Relaxed structures from a DFT study of H2O adsorbed on bare NiAl(110)

They can include metastable forms and reference structures, such as a clean host or a free molecule. Learned potentials proposed many of the starting structures, and made any amorphous part.

A slab (Al32H2Ni32O), relaxed in r2SCAN+rVV10 with the first 32 atoms held:
67
Lattice="11.4299 0 0 -5.7149 8.0822 0 0 0 23" pbc="T T F"
Al 1.429 0 5
Al 4.286 0 5
Al 7.144 0 5
Al 10.001 0 5
Ni 0 2.021 5
Ni 2.857 2.021 5
Ni 5.715 2.021 5
Ni 8.572 2.021 5
Al -1.429 4.041 5
Al 1.429 4.041 5
Al 4.286 4.041 5
Al 7.144 4.041 5
Ni -2.857 6.062 5
Ni 0 6.062 5
Ni 2.857 6.062 5
Ni 5.715 6.062 5
Ni 0 0 7.021
Ni 2.857 0 7.021
Ni 5.715 0 7.021
Ni 8.572 0 7.021
Al -1.429 2.021 7.021
Al 1.429 2.021 7.021
Al 4.286 2.021 7.021
Al 7.144 2.021 7.021
Ni -2.857 4.041 7.021
Ni 0 4.041 7.021
Ni 2.857 4.041 7.021
Ni 5.715 4.041 7.021
Al -4.286 6.062 7.021
Al -1.429 6.062 7.021
Al 1.429 6.062 7.021
Al 4.286 6.062 7.021
Al 4.286 0.002 9.041
Al 10.002 0.004 9.041
Ni 0.001 2.022 9.011
Ni 2.856 2.021 9.009
Ni 5.717 2.019 9.012
Ni 8.571 2.021 9.011
Al -1.43 4.04 9.041
Al 1.425 4.044 9.034
Al 4.287 4.038 9.041
Al 7.147 4.043 9.034
Ni -2.858 6.062 9.011
Ni -0.004 6.062 9.009
Ni 2.875 6.062 9.041
Ni 5.703 6.062 9.039
Al -4.283 8.081 9.034
Al 1.425 8.081 9.033
Ni 0.009 0.004 10.93
Ni 2.859 0.004 10.944
Ni 5.712 0.005 10.945
Ni 8.564 0.002 10.931
Ni -0.003 4.037 10.945
Ni 2.85 4.04 10.931
Ni 5.724 4.039 10.93
Ni 8.573 4.038 10.943
Al 1.43 2.022 11.137
Al 4.285 2.03 11.141
Al 7.145 2.02 11.14
Al 9.998 2.012 11.141
Al -4.273 6.061 11.128
Al -1.431 6.062 11.134
Al 1.413 6.063 11.11
Al 4.299 6.063 11.276
O 4.221 6.062 13.311
H 3.743 5.27 13.604
H 3.71 6.836 13.6

A slab (Al32H2Ni32O), relaxed in r2SCAN+rVV10 with the first 32 atoms held:
67
Lattice="11.4299 0 0 -5.7149 8.0822 0 0 0 23" pbc="T T F"
Al 1.429 0 5
Al 4.286 0 5
Al 7.144 0 5
Al 10.001 0 5
Ni 0 2.021 5
Ni 2.857 2.021 5
Ni 5.715 2.021 5
Ni 8.572 2.021 5
Al -1.429 4.041 5
Al 1.429 4.041 5
Al 4.286 4.041 5
Al 7.144 4.041 5
Ni -2.857 6.062 5
Ni 0 6.062 5
Ni 2.857 6.062 5
Ni 5.715 6.062 5
Ni 0 0 7.021
Ni 2.857 0 7.021
Ni 5.715 0 7.021
Ni 8.572 0 7.021
Al -1.429 2.021 7.021
Al 1.429 2.021 7.021
Al 4.286 2.021 7.021
Al 7.144 2.021 7.021
Ni -2.857 4.041 7.021
Ni 0 4.041 7.021
Ni 2.857 4.041 7.021
Ni 5.715 4.041 7.021
Al -4.286 6.062 7.021
Al -1.429 6.062 7.021
Al 1.429 6.062 7.021
Al 4.286 6.062 7.021
Al 4.286 0.003 9.039
Al 10.001 0.004 9.042
Ni 0.001 2.022 9.011
Ni 2.855 2.02 9.008
Ni 5.718 2.021 9.01
Ni 8.571 2.021 9.014
Al -1.429 4.04 9.042
Al 1.423 4.044 9.031
Al 4.286 4.039 9.046
Al 7.15 4.043 9.03
Ni -2.856 6.063 9.011
Ni -0.002 6.063 9.01
Ni 2.873 6.061 9.039
Ni 5.701 6.061 9.039
Al -4.284 8.08 9.035
Al 1.427 8.081 9.035
Ni 0.007 0.003 10.932
Ni 2.861 0.007 10.943
Ni 5.71 0.006 10.942
Ni 8.567 0 10.936
Ni -2.856 4.038 10.945
Ni -0.001 4.038 10.947
Ni 2.835 4.042 10.928
Ni 5.736 4.041 10.927
Al 1.429 2.021 11.138
Al 4.288 2.035 11.136
Al 7.143 2.02 11.14
Al 10.001 2.014 11.141
Al -4.271 6.064 11.123
Al -1.43 6.063 11.134
Al 1.412 6.068 11.117
Al 4.29 6.076 11.285
O 4.315 5.818 13.32
H 4.864 5.023 13.444
H 3.423 5.567 13.61

A slab (Al32H2Ni32O), relaxed in r2SCAN+rVV10 with the first 32 atoms held:
67
Lattice="11.4299 0 0 -5.7149 8.0822 0 0 0 23" pbc="T T F"
Al 1.429 0 5
Al 4.286 0 5
Al 7.144 0 5
Al 10.001 0 5
Ni 0 2.021 5
Ni 2.857 2.021 5
Ni 5.715 2.021 5
Ni 8.572 2.021 5
Al -1.429 4.041 5
Al 1.429 4.041 5
Al 4.286 4.041 5
Al 7.144 4.041 5
Ni -2.857 6.062 5
Ni 0 6.062 5
Ni 2.857 6.062 5
Ni 5.715 6.062 5
Ni 0 0 7.021
Ni 2.857 0 7.021
Ni 5.715 0 7.021
Ni 8.572 0 7.021
Al -1.429 2.021 7.021
Al 1.429 2.021 7.021
Al 4.286 2.021 7.021
Al 7.144 2.021 7.021
Ni -2.857 4.041 7.021
Ni 0 4.041 7.021
Ni 2.857 4.041 7.021
Ni 5.715 4.041 7.021
Al -4.286 6.062 7.021
Al -1.429 6.062 7.021
Al 1.429 6.062 7.021
Al 4.286 6.062 7.021
Al 1.425 0.002 9.034
Al 7.147 0.002 9.033
Ni 0 2.021 9.01
Ni 2.87 2.021 9.039
Ni 5.697 2.021 9.041
Ni 8.576 2.021 9.009
Al -1.428 4.043 9.041
Al 1.425 4.04 9.034
Al 4.285 4.045 9.041
Al 7.147 4.039 9.034
Ni -2.859 6.06 9.011
Ni 0.002 6.062 9.011
Ni 2.856 6.063 9.013
Ni 5.716 6.062 9.009
Al -1.429 8.079 9.042
Al 4.286 8.081 9.041
Ni -2.854 4.046 10.945
Ni -0.001 4.044 10.943
Ni 2.849 4.043 10.93
Ni 5.721 4.042 10.931
Ni -2.868 8.078 10.93
Ni 0.009 8.08 10.931
Ni 2.86 8.078 10.945
Ni 5.713 8.078 10.944
Al -1.427 2.021 11.134
Al 1.415 2.021 11.129
Al 7.16 2.02 11.11
Al -1.426 6.071 11.141
Al 1.428 6.062 11.14
Al 4.287 6.052 11.142
Al 7.142 6.06 11.137
Al 4.273 2.018 11.277
O 4.356 2.021 13.31
H 4.876 1.253 13.6
H 4.83 2.819 13.596

A slab (Al32H2Ni32O), relaxed in rev-vdW-DF2 with the first 32 atoms held:
67
Lattice="11.5225 0 0 -5.7612 8.1476 0 0 0 23.1863" pbc="T T F"
Al 1.441 0 5.04
Al 4.321 0 5.04
Al 7.202 0 5.04
Al 10.082 0 5.04
Ni 0 2.037 5.04
Ni 2.88 2.037 5.04
Ni 5.761 2.037 5.04
Ni 8.641 2.037 5.04
Al -1.441 4.074 5.04
Al 1.441 4.074 5.04
Al 4.321 4.074 5.04
Al 7.202 4.074 5.04
Ni -2.88 6.111 5.04
Ni 0 6.111 5.04
Ni 2.88 6.111 5.04
Ni 5.761 6.111 5.04
Ni 0 0 7.078
Ni 2.88 0 7.078
Ni 5.761 0 7.078
Ni 8.641 0 7.078
Al -1.441 2.037 7.078
Al 1.441 2.037 7.078
Al 4.321 2.037 7.078
Al 7.202 2.037 7.078
Ni -2.88 4.074 7.078
Ni 0 4.074 7.078
Ni 2.88 4.074 7.078
Ni 5.761 4.074 7.078
Al -4.321 6.111 7.078
Al -1.441 6.111 7.078
Al 1.441 6.111 7.078
Al 4.321 6.111 7.078
Al 4.321 0.002 9.117
Al 10.082 0.003 9.117
Ni 0.001 2.038 9.081
Ni 2.88 2.037 9.079
Ni 5.763 2.036 9.082
Ni 8.64 2.037 9.081
Al -1.441 4.072 9.117
Al 1.436 4.076 9.11
Al 4.322 4.072 9.116
Al 7.206 4.075 9.109
Ni -2.881 6.111 9.081
Ni -0.004 6.111 9.079
Ni 2.896 6.111 9.11
Ni 5.752 6.111 9.106
Al -4.317 8.146 9.11
Al 1.437 8.146 9.11
Ni 0.008 0.004 11.023
Ni 2.882 0.004 11.038
Ni 5.757 0.004 11.038
Ni 8.635 0.001 11.026
Ni -2.879 4.071 11.037
Ni -0.004 4.069 11.039
Ni 2.875 4.071 11.025
Ni 5.769 4.07 11.023
Al 1.442 2.038 11.237
Al 4.32 2.046 11.242
Al 7.203 2.036 11.238
Al 10.079 2.028 11.242
Al -4.309 6.11 11.23
Al -1.443 6.111 11.235
Al 1.425 6.111 11.207
Al 4.337 6.112 11.364
O 4.241 6.098 13.43
H 3.776 5.277 13.701
H 3.679 6.856 13.705

A slab (Al32H2Ni32O), relaxed in vdW-DF2 with the first 32 atoms held:
67
Lattice="11.7522 0 0 -5.8761 8.3101 0 0 0 23.6486" pbc="T T F"
Al 1.469 0 5.141
Al 4.407 0 5.141
Al 7.346 0 5.141
Al 10.283 0 5.141
Ni 0 2.078 5.141
Ni 2.938 2.078 5.141
Ni 5.876 2.078 5.141
Ni 8.814 2.078 5.141
Al -1.469 4.155 5.141
Al 1.469 4.155 5.141
Al 4.407 4.155 5.141
Al 7.346 4.155 5.141
Ni -2.938 6.233 5.141
Ni 0 6.233 5.141
Ni 2.938 6.233 5.141
Ni 5.876 6.233 5.141
Ni 0 0 7.219
Ni 2.938 0 7.219
Ni 5.876 0 7.219
Ni 8.814 0 7.219
Al -1.469 2.078 7.219
Al 1.469 2.078 7.219
Al 4.407 2.078 7.219
Al 7.346 2.078 7.219
Ni -2.938 4.155 7.219
Ni 0 4.155 7.219
Ni 2.938 4.155 7.219
Ni 5.876 4.155 7.219
Al -4.407 6.233 7.219
Al -1.469 6.233 7.219
Al 1.469 6.233 7.219
Al 4.407 6.233 7.219
Ni 2.938 2.077 9.249
Ni -0.002 6.232 9.25
Al 4.407 0 9.31
Al 10.283 0.001 9.307
Ni 0 2.077 9.25
Ni 5.877 2.076 9.252
Ni 8.813 2.076 9.251
Al -1.47 4.154 9.31
Al 1.466 4.156 9.305
Al 4.407 4.153 9.307
Al 7.348 4.155 9.304
Ni -2.939 6.232 9.251
Ni 2.95 6.231 9.272
Ni 5.868 6.232 9.268
Al -4.404 8.308 9.305
Al 1.467 8.309 9.305
Ni 2.939 0.002 11.278
Ni 5.873 0.003 11.278
Ni 11.751 0 11.263
Ni -0.004 4.15 11.279
Ni 2.941 4.154 11.266
Ni 5.875 4.153 11.263
Ni 8.814 4.152 11.277
Ni 2.942 8.307 11.268
Al 1.458 6.232 11.438
Al 1.47 2.078 11.466
Al 4.406 2.082 11.473
Al 7.347 2.075 11.466
Al 10.281 2.071 11.475
Al -4.4 6.231 11.459
Al -1.471 6.232 11.469
Al 4.421 6.232 11.619
O 4.367 6.206 13.77
H 3.941 5.386 14.092
H 3.846 6.957 14.118

A slab (Al32H2Ni32O), relaxed in RPBE with the first 32 atoms held:
67
Lattice="11.6665 0 0 -5.8332 8.2494 0 0 0 23.4761" pbc="T T F"
Al 1.459 0 5.104
Al 4.375 0 5.104
Al 7.292 0 5.104
Al 10.208 0 5.104
Ni 0 2.063 5.104
Ni 2.916 2.063 5.104
Ni 5.833 2.063 5.104
Ni 8.749 2.063 5.104
Al -1.459 4.125 5.104
Al 1.459 4.125 5.104
Al 4.375 4.125 5.104
Al 7.292 4.125 5.104
Ni -2.916 6.188 5.104
Ni 0 6.188 5.104
Ni 2.916 6.188 5.104
Ni 5.833 6.188 5.104
Ni 0 0 7.166
Ni 2.916 0 7.166
Ni 5.833 0 7.166
Ni 8.749 0 7.166
Al -1.459 2.063 7.166
Al 1.459 2.063 7.166
Al 4.375 2.063 7.166
Al 7.292 2.063 7.166
Ni -2.916 4.125 7.166
Ni 0 4.125 7.166
Ni 2.916 4.125 7.166
Ni 5.833 4.125 7.166
Al -4.375 6.188 7.166
Al -1.459 6.188 7.166
Al 1.459 6.188 7.166
Al 4.375 6.188 7.166
Al 4.375 0.002 9.235
Al 10.209 0.003 9.234
Ni 0.001 2.063 9.191
Ni 2.916 2.064 9.19
Ni 5.834 2.063 9.193
Ni 8.749 2.062 9.192
Al -1.459 4.124 9.236
Al 1.455 4.128 9.229
Al 4.376 4.123 9.234
Al 7.295 4.127 9.228
Ni -2.917 6.188 9.191
Ni -0.003 6.187 9.19
Ni 2.934 6.188 9.219
Ni 5.821 6.188 9.217
Al -4.371 8.248 9.229
Al 1.455 8.248 9.228
Ni 0.005 0.004 11.173
Ni 2.918 0.004 11.188
Ni 5.83 0.004 11.189
Ni 8.746 0.003 11.174
Ni -2.916 4.123 11.188
Ni -0.003 4.122 11.19
Ni 2.914 4.125 11.174
Ni 5.838 4.123 11.173
Al -4.365 6.188 11.35
Al 1.446 6.189 11.333
Al 1.46 2.065 11.356
Al 4.374 2.07 11.36
Al 7.293 2.062 11.357
Al 10.206 2.057 11.361
Al -1.46 6.188 11.356
Al 4.387 6.189 11.511
O 4.31 6.197 13.679
H 3.777 5.418 13.937
H 3.782 6.981 13.929
